Relaxed point defects in K3Se3Br9Bi4Ca12 (Pm-3n)

Each is one defect in a periodic cell, named by the atoms that it adds and removes. Nearby atoms may have rearranged, and its site needn't be the most stable one. Unless it was free, the lattice is the bulk crystal's, which may come from another functional.

Na in place of one Ca atom (Bi8Br18Ca23K6NaSe6, charge -1), relaxed in r2SCAN:
62
Lattice="12.5124 0 0 0 12.5124 0 0 0 12.5124" pbc="T T T"
K 6.251 0.007 0.004
Ca 3.246 3.033 0.018
Ca 9.243 3.035 0.019
K 12.506 6.2 0.025
K 6.251 6.254 0.015
Ca 3.284 9.473 0.001
Ca 6.256 3.241 2.957
Na 0 3.369 2.995
Ca 0.003 9.285 3.024
Ca 6.256 9.287 2.956
Br 0.001 12.31 3.006
Bi 3.103 3.131 3.133
Bi 9.411 3.131 3.131
Se 12.507 6.402 3.133
Bi 3.149 9.385 3.128
Bi 9.368 9.383 3.128
Br 6.264 12.488 3.126
Ca 2.898 6.248 3.219
Ca 9.606 6.246 3.22
Br 6.266 6.271 3.235
Ca 3.012 0.013 3.288
Ca 9.491 0.014 3.298
K -0.001 0.025 6.21
K 6.257 0.014 6.248
Ca 3.207 2.966 6.245
Ca 9.313 2.962 6.246
K 0.002 6.238 6.237
Br 6.259 3.239 6.298
Br 3.229 6.277 6.267
Br 9.286 6.28 6.268
Br 6.257 9.29 6.282
Br 0.001 9.391 6.299
Ca 3.218 9.542 6.253
Ca 9.297 9.542 6.256
Se 3.127 12.503 6.263
Se 9.386 12.503 6.268
Br 12.503 3.128 6.45
Ca 3.031 -0.001 9.221
Ca 9.482 -0.001 9.228
Ca 2.957 6.259 9.294
Br 6.255 6.266 9.291
Ca 9.556 6.258 9.297
Bi 3.142 3.129 9.386
Bi 9.373 3.13 9.391
Se 0.001 6.281 9.387
Bi 3.132 9.383 9.383
Bi 9.383 9.382 9.384
Br 6.256 12.498 9.383
Ca 6.257 3.228 9.55
Ca 0.001 3.303 9.464
Ca 0.001 9.234 9.466
Ca 6.257 9.296 9.54
Br 0.002 12.466 9.459
Br 0.022 2.993 12.39
Se 6.251 3.131 12.503
Br 3.121 6.268 12.492
Br 9.381 6.265 12.49
Se 6.256 9.385 12.499
Br 0.002 9.461 12.48
Ca 9.225 9.474 12.511
Br 3.02 12.498 12.491
Br 9.486 12.501 12.476

Na in place of one Ca atom (Bi8Br18Ca23K6NaSe6, charge +1), relaxed in r2SCAN:
62
Lattice="12.5124 0 0 0 12.5124 0 0 0 12.5124" pbc="T T T"
Ca 9.201 3.045 0.011
Br -0.001 9.407 0.049
Se 6.255 9.434 0.041
Br 9.451 0.003 0.106
Se 6.185 3.177 0.058
K 0.076 6.139 0.139
Br 9.447 6.275 0.138
Br 2.988 0.055 0.159
Na 12.283 2.755 2.718
Ca 6.262 3.253 2.983
Ca 6.256 9.451 2.978
Ca 12.509 9.565 3.023
Br 12.464 12.432 3.024
Br 5.996 0.189 3.124
Bi 9.353 3.154 3.139
Se 0.957 5.223 3.133
Bi 9.422 9.338 3.132
Bi 3.089 9.406 3.125
Bi 2.937 3.286 3.154
Ca 9.233 6.227 3.232
Br 6.324 6.33 3.213
Ca 2.948 0.007 3.264
Ca 9.424 0.022 3.282
Ca 3.439 6.41 3.407
Br 6.169 3.278 6.084
K 0.098 6.187 6.116
Br 0.004 9.348 6.128
Br 6.25 9.349 6.129
Se 3.091 0.045 6.207
Se 9.351 0.001 6.226
Br 9.351 6.273 6.214
K 6.226 0.068 6.27
Ca 3.137 2.993 6.331
Ca 9.317 2.975 6.258
Br 3.342 6.356 6.345
Ca 3.204 9.58 6.269
Ca 9.28 9.557 6.266
K 12.475 12.498 6.287
Br 12.48 3.086 6.459
Ca 2.994 0.04 9.178
Ca 9.454 0.015 9.194
Br 6.255 6.303 9.246
Ca 9.579 6.273 9.245
Br 6.237 0.013 9.382
Bi 9.322 3.148 9.394
Bi 3.126 3.151 9.392
Ca 12.483 3.332 9.435
Se 0.003 6.3 9.383
Ca 2.973 6.297 9.354
Bi 3.122 9.445 9.386
Bi 9.368 9.395 9.387
Ca 12.499 9.239 9.516
Br 12.485 12.439 9.499
Ca 6.223 3.274 9.616
Ca 6.249 9.34 9.584
Br 0.011 2.93 12.343
Br 3.206 6.316 12.432
K 6.323 6.304 12.441
K 6.219 0.051 12.491
Ca 3.196 3.1 12.467
Ca 3.287 9.48 12.506
Ca 9.225 9.488 12.508
